Relaxed structures: amorphous Co60B20Fe20

A learned potential made each cell by melting and quenching, and DFT then relaxed it at 0 K.

A cell of the glass, with its volume free (20 B, 60 Co and 20 Fe atoms), relaxed in r2SCAN:
100
Lattice="9.9861 0 0 0 9.9861 0 0 0 9.9861" pbc="T T T"
B 9.107 7.989 0.223
B 4.117 5.877 0.456
Co 9.109 2.121 0.641
Co 4.713 8.282 0.568
Co 1.192 1.057 0.699
B 7.984 3.835 0.689
B 4.98 1.965 0.89
Fe 2.982 2.611 1.117
Co 2.158 5.114 1.134
Fe 5.978 6.441 1.258
Co 2.489 8.961 1.315
Co 4.832 4.201 1.393
Co 0.821 7.115 1.367
Co 6.831 2.302 1.549
Co 7.547 9.824 1.549
Co 9.541 4.931 1.584
Co 4.76 0.27 1.906
Co 8.222 7.255 1.853
Co 9.905 9.302 1.858
Co 3.45 6.844 2.137
B 8.593 3.243 2.303
Co 7.189 4.735 2.425
Fe 0.933 3.1 2.553
Fe 2.195 0.673 2.916
Co 5.823 8.266 2.856
B 3.781 8.822 2.885
Co 4.706 2.271 2.979
Co 9.018 1.395 3.065
Co 3.101 4.259 3.081
B 9.807 7.698 3.18
B 5.477 4.002 3.526
Fe 0.919 5.746 3.479
Co 5.183 5.927 3.456
Fe 1.851 8.03 3.493
Fe 6.507 0.563 3.683
Co 8.045 8.648 3.684
Fe 7.234 2.779 4.024
B 3.024 6.073 3.977
Co 8.47 6.233 3.967
Co 9.204 4.026 4.193
B 0.895 1.852 4.29
Co 0.296 9.862 4.301
Co 4.24 0.17 4.378
Co 2.932 2.276 4.533
B 6.367 7.216 4.522
Co 4.039 7.709 4.653
Fe 1.403 3.881 5.145
Fe 6.731 5.029 5.084
Co 4.039 4.813 5.247
Co 0.016 7.698 5.239
Co 5.209 2.73 5.263
Co 9.268 1.889 5.527
Co 8.304 9.723 5.55
Co 2.087 8.968 5.603
Co 5.985 8.993 5.628
Co 1.964 6.145 5.704
Co 7.766 7.432 6.013
B 3.344 0.881 6.058
Co 6.809 1.337 6.089
B 4.043 9.202 6.255
Fe 1.456 1.619 6.442
Fe 9.51 5.579 6.375
Co 5.489 6.663 6.366
B 9.763 3.509 6.567
Fe 7.679 3.477 6.683
Co 3.522 2.966 6.922
B 3.315 5.082 7.052
Co 3.458 7.337 7.098
Fe 0.033 9.678 7.081
B 8.382 1.097 7.257
B 5.783 2.599 7.308
Co 5.335 4.476 7.311
Co 4.888 0.821 7.383
Co 1.111 7.617 7.421
Co 1.331 4.155 7.608
Co 7.39 5.639 7.636
Co 7.209 9.524 7.703
Co 2.605 9.69 7.749
B 6.71 7.56 7.821
B 2.108 5.965 7.907
Co 9.788 2.119 8.093
Co 8.886 7.644 8.142
Co 4.979 8.67 8.238
B 1.049 0.656 8.668
Co 2.331 2.161 8.711
Co 5.273 6.403 8.826
Fe 7.312 2.188 8.875
Co 8.948 4.154 8.851
Co 3.348 4.581 9.047
Co 4.757 2.632 9.059
Fe 0.458 6.016 9.251
Fe 8.859 0.088 9.371
Fe 2.826 7.24 9.484
Fe 0.95 8.773 9.497
Co 6.366 4.349 9.596
Fe 3.6 0.41 9.74
Co 6.046 0.446 9.785
Co 7.044 8.189 9.767
Co 8.025 5.99 9.925
Co 0.999 3.53 9.969

A cell of the glass, with its volume free (20 B, 60 Co and 20 Fe atoms), relaxed in r2SCAN:
100
Lattice="10.0083 0 0 0 10.0083 0 0 0 10.0083" pbc="T T T"
B 6.667 5.573 0.038
Co 3.777 4.164 0.142
Co 1.376 7.947 0.149
Fe 8.416 4.317 0.343
Co 6.034 3.731 0.415
Fe 4.122 1.701 0.474
Co 9.115 2.038 0.54
Fe 9.953 6.178 0.688
Co 0.885 3.915 0.765
Co 0.048 9.778 0.766
Co 4.953 5.939 1.191
B 2.977 7.115 1.188
Fe 1.566 1.358 1.312
Co 7.547 6.825 1.328
Co 7.702 9.752 1.268
B 2.716 3.049 1.358
Co 5.402 8.254 1.497
Co 3.195 9.275 1.532
B 9.253 8.054 1.574
Co 5.542 0.588 1.966
Fe 2.643 5.21 1.999
Co 7.134 2.348 2.176
B 8.891 5.2 2.225
B 9.085 1.137 2.314
Fe 4.679 3.289 2.406
Fe 6.888 4.77 2.474
Fe 1.249 7.579 2.476
Co 9.308 3.262 2.576
B 5.891 6.677 2.84
Co 3.282 1.207 2.96
Co 3.672 7.241 3.049
Co 1.715 3.013 3.056
Co 9.583 9.364 3.114
Co 0.643 5.298 3.259
Co 6.964 8.441 3.274
Fe 8.774 6.889 3.451
Co 4.625 9.299 3.647
Co 4.541 5.231 3.791
Fe 7.544 0.754 3.876
B 2.607 4.544 3.966
Co 5.381 1.457 4.092
Fe 2.313 9.192 4.054
Co 9.628 1.788 4.273
B 5.488 7.517 4.399
Co 6.339 3.525 4.469
Co 3.66 2.982 4.624
Co 8.604 4.444 4.566
Co 6.688 5.898 4.645
Co 0.566 7.502 4.837
B 0.47 9.584 5.018
Co 1.696 1.321 5.051
Co 2.316 6.065 5.136
Co 8.502 8.94 5.11
Co 1.092 3.766 5.191
B 7.022 7.724 5.31
B 0.272 5.563 5.451
Co 3.853 7.793 5.458
Co 5.999 9.382 5.587
Co 3.783 0.508 5.698
B 7.593 0.506 6.101
Co 8.061 2.448 6.139
Fe 8.54 6.582 6.122
Fe 4.481 4.835 6.161
Co 5.519 2.266 6.269
B 0.234 2.469 6.375
Co 9.589 0.571 6.501
B 9.851 8.473 6.475
Co 1.91 8.893 6.535
Co 6.827 4.571 6.682
Co 3.075 2.87 6.771
Co 5.921 6.918 6.842
Co 9.284 4.469 6.931
Co 1.597 4.651 7.333
Co 3.217 6.532 7.37
Fe 7.723 8.603 7.394
Co 1.66 1.189 7.47
Fe 4.466 8.819 7.542
Co 6.439 0.739 7.718
Fe 0.477 6.792 7.712
Co 4.1 1.108 8.023
B 3.437 4.456 8.132
Co 5.113 3.188 8.333
Fe 0.369 9.204 8.348
Co 9.987 2.842 8.441
Co 7.56 3.097 8.401
B 2.259 8.012 8.353
Co 8.043 5.934 8.539
Co 5.108 5.606 8.671
Co 8.607 0.705 8.764
B 0.117 4.893 8.906
Fe 2.301 2.685 9.137
B 0.687 1.126 9.325
Co 6.292 7.548 9.319
B 7.116 9.46 9.274
Fe 2.561 9.948 9.336
Fe 2.231 5.802 9.481
Co 3.874 7.66 9.552
Co 8.703 8.096 9.576
Co 5.162 9.711 9.723
Co 6.625 1.559 9.968

A cell of the glass, with its volume free (20 B, 60 Co and 20 Fe atoms), relaxed in r2SCAN:
100
Lattice="10.0141 0 0 0 10.0141 0 0 0 10.0141" pbc="T T T"
B 9.26 6.04 0.208
Co 0.025 8.058 0.197
B 4.703 3.183 0.303
Fe 2.902 1.807 0.41
Co 0.642 3.245 0.437
Co 2.872 4.157 0.427
Co 4.799 7.446 0.428
Co 7.552 1.292 0.689
Co 8.409 3.465 0.683
B 6.066 6.011 0.727
Co 1.015 5.609 1.042
Fe 3.771 9.701 1.118
Co 6.132 4.148 1.242
Fe 7.747 7.2 1.176
Fe 2.351 7.686 1.285
B 1.133 1.722 1.513
Co 6.145 9.112 1.683
Co 1.157 9.746 1.745
Fe 4.077 5.597 1.783
Co 8.792 9.417 1.805
Co 5.544 1.674 1.869
Co 3.998 3.254 2.342
Co 9.419 1.704 2.424
Co 8.717 5.366 2.459
Co 0.242 7.567 2.545
Co 2.641 1.316 2.723
Fe 1.564 3.548 2.656
Co 7.502 2.955 2.777
Co 4.322 7.87 2.814
B 0.694 5.378 3.022
Fe 6.286 6.282 3.042
B 5.709 3.954 3.151
Fe 7.217 0.433 3.313
Co 2.383 6.422 3.376
Co 4.527 0.214 3.464
Fe 2.359 8.945 3.641
Co 8.172 7.853 3.722
Co 9.629 9.848 4.087
Co 4.226 4.9 4.167
Fe 9.444 3.989 4.322
Co 6.021 8.542 4.273
Co 5.803 2.214 4.357
B 8.125 5.928 4.414
Co 0.858 1.964 4.527
Co 3.136 2.826 4.499
B 0.629 8.152 4.473
Co 0.044 6.285 4.612
B 2.614 0.762 4.678
Co 8.378 1.976 4.717
Co 6.87 4.429 4.746
Co 1.806 4.704 4.976
Co 4.34 7.127 5.097
B 5.669 0.301 5.211
B 4.237 1.364 5.32
B 5.368 5.467 5.637
Co 2.105 7.371 5.697
Co 3.722 9.456 5.764
Fe 7.72 9.769 5.796
Co 7.06 6.922 5.923
Co 1.274 9.561 5.971
Co 4.793 3.366 6.172
Fe 9.4 7.936 6.179
Co 8.678 5.162 6.422
Co 2.492 1.592 6.535
Fe 9.635 1.191 6.553
Fe 7.25 2.622 6.591
Co 0.352 3.428 6.557
B 2.518 3.592 6.598
Co 3.58 5.377 6.828
Fe 5.73 8.766 6.756
Co 0.832 5.98 6.985
B 5.284 6.612 6.951
Co 5.21 1.146 7.105
Co 6.302 4.881 7.297
B 7.629 8.448 7.522
Fe 3.689 7.72 7.573
B 1.198 0.227 8.013
B 7.996 4.016 7.995
Co 9.376 9.409 8.031
Co 7.261 0.64 8.102
Co 1.428 8.136 8.151
Fe 3.256 0.169 8.282
Fe 3.865 2.96 8.327
Co 8.856 6.963 8.324
Fe 1.351 2.291 8.447
Co 1.963 4.509 8.388
Co 6.405 7.087 8.546
Co 8.88 2.285 8.618
Co 9.697 4.635 8.741
Co 6.442 3.012 8.951
Co 5.283 9.162 9.038
B 0.741 6.391 9.111
Co 4.914 5.101 9.254
Co 2.831 6.381 9.382
Co 7.487 5.261 9.539
B 3.177 8.457 9.482
Co 5.232 1.227 9.687
Fe 7.676 9.035 9.715
B 1.727 9.479 9.75
Co 0.013 0.739 9.98

A cell of the glass, with its volume free (20 B, 60 Co and 20 Fe atoms), relaxed in r2SCAN:
100
Lattice="9.9886 0 0 0 9.9886 0 0 0 9.9886" pbc="T T T"
Co 8.064 0.1 0.317
Co 8.294 5.304 0.311
B 9.868 6.67 0.319
Co 5.514 6.11 0.427
Co 7.878 7.586 0.35
Fe 5.644 9.168 0.439
Co 3.51 7.699 0.5
Co 8.302 2.891 0.592
Co 2.232 9.647 0.822
Fe 0.485 1.61 0.915
Co 4.442 3.377 1.025
Fe 9.986 8.747 1.041
Co 0.303 4.146 1.442
Co 1.608 6.412 1.404
B 7.238 1.538 1.643
B 3.624 5.977 1.567
Co 5.174 1.195 1.826
B 4.02 9.331 1.936
Fe 2.888 1.552 2.188
Fe 2.554 4.148 2.178
B 8.439 4.607 2.173
Co 9.294 6.524 2.214
Co 6.945 5.98 2.333
Co 8.931 0.604 2.355
Co 6.559 3.437 2.357
Co 4.948 7.432 2.387
B 1.067 0.215 2.469
Fe 7.489 8.379 2.473
B 5.581 9.329 2.843
Co 4.834 5.046 2.859
Fe 8.711 2.785 3.017
Co 2.38 8.598 3.03
Co 0.959 2.314 3.172
B 0.954 7.081 3.18
Co 6.716 0.981 3.498
Co 9.905 8.824 3.503
Co 2.87 6.233 3.602
Co 4.693 2.77 3.75
Fe 0.626 4.998 3.747
Co 4.083 0.36 3.857
Co 8.096 4.759 4.241
B 6.045 4.401 4.35
Co 6.416 6.635 4.504
Co 8.818 6.973 4.46
Co 4.612 8.148 4.491
Fe 1.645 0.5 4.632
Co 8.993 1.028 4.634
Co 2.571 3.713 4.627
Co 7.195 9.081 4.692
B 2.705 8.601 5.033
Fe 7.152 2.687 5.051
Co 1.22 7.293 5.146
Co 0.007 3.146 5.246
B 3.415 1.791 5.256
Co 4.419 5.331 5.257
B 2.334 5.63 5.521
Co 5.553 1.059 5.676
Fe 9.435 9.048 5.747
B 1.812 2.421 5.922
Co 4.784 3.21 6.183
B 8.357 3.881 6.212
Fe 9.704 5.429 6.228
Co 3.687 9.811 6.201
Co 6.659 4.922 6.337
B 5.528 6.667 6.477
Co 3.538 7.301 6.49
Fe 7.824 7.378 6.509
Co 5.743 8.672 6.466
B 8.723 2.238 6.631
Co 7.675 0.44 6.684
Co 0.378 1.051 6.657
B 0.095 7.525 6.926
Co 1.579 8.968 6.936
Co 2.693 4.22 7.058
Co 1.614 6.271 7.416
Fe 2.96 1.635 7.459
Co 6.765 2.61 7.536
Co 0.717 3.153 7.638
Co 4.657 5.335 7.831
Co 5.293 0.5 8.016
Co 8.549 4.171 8.214
Fe 9.321 9.165 8.316
Fe 6.888 6.083 8.375
Co 9.174 6.623 8.413
B 3.176 6.967 8.515
Co 5.056 7.621 8.534
Fe 7.062 8.612 8.46
Co 3.3 9.183 8.55
B 7.217 0.664 8.608
Co 8.943 1.672 8.614
Co 4.51 3.097 8.554
Fe 1.251 0.562 8.869
Fe 1.343 7.802 9.246
Co 0.784 5.084 9.292
B 0.016 3.235 9.557
Co 6.361 4.087 9.577
Fe 2.218 3.025 9.683
Co 3.16 5.249 9.678
Co 3.77 1.171 9.821
Co 6.216 1.817 9.877
